Relaxed structures: Pnma IrSi(010) on Pm-3m ScF3(110)

2 cells of IrSi(010) on 3 of ScF3(110), with [100] along [1-10]; the film is strained by +3.1% and −3.1% in the plane and +0.5% along its normal. The learned potential PET-MAD placed the film on the substrate, for up to three pairs of terminations. DFT then relaxed up to 6 Å on each side of the interface, with the rest of the substrate held and the rest of the film rigid, and the same atoms of each slab alone.

The interface (63 F, 32 Ir, 21 Sc and 32 Si atoms), relaxed in r2SCAN+rVV10:
148
Lattice="0 5.7015 0 -12.0947 0 0 0 0 46.08" pbc="T T F"
F -8.063 0.717 6.777
F -4.032 0.717 6.777
F 0 0.717 6.777
Sc -12.089 0.013 8.465
Sc -8.058 0.013 8.465
Sc -4.026 0.013 8.465
F -10.074 5.467 8.495
F -6.043 5.467 8.495
F -2.011 5.467 8.495
F -8.064 4.084 9.696
F -4.032 4.084 9.696
F -0.001 4.084 9.696
F -12.093 1.382 9.87
F -8.062 1.382 9.87
F -4.03 1.382 9.87
Sc -12.092 2.854 11.256
F -10.076 2.851 11.281
Sc -8.06 2.854 11.256
F -6.045 2.851 11.281
Sc -4.029 2.854 11.256
F -2.013 2.851 11.281
F -8.063 1.425 12.673
F -4.032 1.425 12.673
F 0 1.425 12.673
F -8.063 4.276 12.673
F -4.032 4.276 12.673
F 0 4.276 12.673
F -10.079 0 14.098
Sc -8.063 0 14.098
F -6.047 0 14.098
Sc -4.032 0 14.098
F -2.016 0 14.098
Sc 0 0 14.098
F -8.063 1.425 15.523
F -4.032 1.425 15.523
F 0 1.425 15.523
F -8.063 4.276 15.523
F -4.032 4.276 15.523
F 0 4.276 15.523
F -10.079 2.851 16.949
Sc -8.063 2.851 16.949
F -6.047 2.851 16.949
Sc -4.032 2.851 16.949
F -2.016 2.851 16.949
Sc 0 2.851 16.949
F -8.063 1.425 18.374
F -4.032 1.425 18.374
F 0 1.425 18.374
F -8.063 4.276 18.374
F -4.032 4.276 18.374
F 0 4.276 18.374
F -10.079 0 19.799
Sc -8.063 0 19.799
F -6.047 0 19.799
Sc -4.032 0 19.799
F -2.016 0 19.799
Sc 0 0 19.799
F -8.063 1.425 21.225
F -4.032 1.425 21.225
F 0 1.425 21.225
F -8.063 4.276 21.225
F -4.032 4.276 21.225
F 0 4.276 21.225
F -10.031 2.832 22.597
Sc -3.995 2.878 22.625
Sc -8.01 2.786 22.651
F -1.97 2.798 22.7
Sc -12.035 2.857 22.683
F -6.015 3.083 22.669
F -7.697 1.09 23.737
F -4.272 1.367 23.881
F -11.833 1.302 23.954
F -8.264 4.04 24.215
F -3.815 4.133 24.204
F -12.009 4.198 24.251
F -1.97 0.242 24.637
Sc -3.84 0.091 25.307
F -5.799 5.307 25.32
Sc -7.743 5.542 25.391
Sc -0.184 0.105 25.514
F -8.493 1.535 26.025
F -11.083 1.863 26.284
F -4.917 1.916 26.336
F -10.198 5.124 26.264
Si -11.739 2.134 27.802
Si -5.691 2.142 27.815
Ir -1.741 1.101 27.857
Ir -1.169 4.025 27.852
Ir -7.316 4.074 27.877
Si -3.326 4.932 27.89
Si -9.485 4.995 27.856
Ir -7.859 1.195 28.04
Si -2.6 2.817 29.313
Si -6.385 5.66 29.348
Si -0.403 0.006 29.374
Ir -10.333 1.012 29.438
Ir -4.228 0.98 29.411
Si -8.688 2.941 29.398
Ir -4.82 3.804 29.381
Ir -10.874 3.853 29.397
Ir -7.846 1.112 30.907
Ir -1.795 1.064 31.048
Si -5.664 2.096 31.031
Ir -1.243 3.905 30.986
Si -9.428 4.948 31.02
Si -3.387 4.933 31.022
Si -11.75 2.083 31.051
Ir -7.253 3.954 31.067
Si -6.441 0.036 32.617
Ir -10.259 1.013 32.564
Ir -4.245 1.04 32.603
Si -8.68 2.86 32.638
Si -2.633 2.873 32.635
Ir -10.883 3.866 32.563
Ir -4.816 3.896 32.588
Si -0.38 5.692 32.646
Ir -7.839 1.036 34.258
Ir -1.792 1.036 34.258
Si -11.679 2.067 34.258
Si -5.632 2.067 34.258
Ir -7.274 3.868 34.257
Ir -1.227 3.868 34.257
Si -9.461 4.916 34.26
Si -3.414 4.916 34.26
Si -6.472 0.028 35.921
Si -0.424 0.028 35.921
Ir -10.301 1.082 35.886
Ir -4.254 1.082 35.886
Si -8.639 2.877 35.926
Si -2.592 2.877 35.926
Ir -10.856 3.935 35.884
Ir -4.809 3.935 35.884
Si -11.633 2.028 37.638
Si -5.586 2.028 37.638
Si -9.52 4.878 37.64
Si -3.473 4.878 37.64
Ir -7.8 0.956 37.696
Ir -1.753 0.956 37.696
Ir -7.31 3.807 37.699
Ir -1.263 3.807 37.699
Si -8.793 2.759 39.132
Si -2.745 2.759 39.132
Si -6.313 5.612 39.126
Si -0.266 5.612 39.126
Ir -10.28 0.877 39.153
Ir -4.233 0.877 39.153
Ir -10.875 3.729 39.151
Ir -4.828 3.729 39.151

The strained slab of Pnma IrSi(010) alone (32 Ir and 32 Si atoms), relaxed in r2SCAN+rVV10:
64
Lattice="0 5.7015 0 -12.0947 0 0 0 0 25.6" pbc="T T F"
Ir -1.715 1.259 7.125
Ir -1.114 4.109 7.119
Si -11.718 2.176 7.195
Si -5.646 2.167 7.244
Si -9.254 5.02 7.232
Si -3.205 5.027 7.205
Ir -7.719 1.164 7.341
Ir -7.181 4.015 7.341
Si -6.28 0.031 8.743
Si -0.413 0.073 8.711
Ir -10.276 1.069 8.664
Ir -4.1 1.072 8.683
Si -8.63 2.883 8.736
Si -2.4 2.927 8.719
Ir -10.808 3.926 8.655
Ir -4.635 3.917 8.686
Ir -7.761 1.114 10.329
Ir -7.156 3.966 10.33
Si -11.602 2.11 10.405
Si -5.547 2.122 10.388
Si -9.376 4.968 10.379
Si -3.293 4.96 10.412
Ir -1.686 1.07 10.464
Ir -1.116 3.921 10.466
Si -6.366 0.054 12.006
Ir -10.171 1.073 11.989
Ir -4.16 1.072 11.99
Si -8.546 2.906 12.002
Ir -10.746 3.925 12.005
Ir -4.736 3.924 11.988
Si -0.265 0.038 12.057
Si -2.547 2.887 12.051
Ir -7.737 1.06 13.671
Ir -1.69 1.06 13.671
Si -11.578 2.091 13.671
Si -5.53 2.091 13.671
Ir -7.173 3.892 13.67
Ir -1.125 3.892 13.67
Si -9.36 4.94 13.673
Si -3.312 4.94 13.673
Si -6.37 0.052 15.334
Si -0.323 0.052 15.334
Ir -10.2 1.106 15.299
Ir -4.152 1.106 15.299
Si -8.538 2.901 15.339
Si -2.49 2.901 15.339
Ir -10.754 3.959 15.297
Ir -4.707 3.959 15.297
Ir -7.699 0.98 17.109
Ir -1.651 0.98 17.109
Si -11.532 2.052 17.051
Si -5.484 2.052 17.051
Ir -7.208 3.831 17.112
Ir -1.161 3.831 17.112
Si -9.419 4.902 17.053
Si -3.371 4.902 17.053
Si -8.691 2.783 18.544
Si -2.643 2.783 18.544
Si -6.211 5.636 18.539
Si -0.164 5.636 18.539
Ir -10.179 0.901 18.566
Ir -4.132 0.901 18.566
Ir -10.773 3.753 18.564
Ir -4.726 3.753 18.564
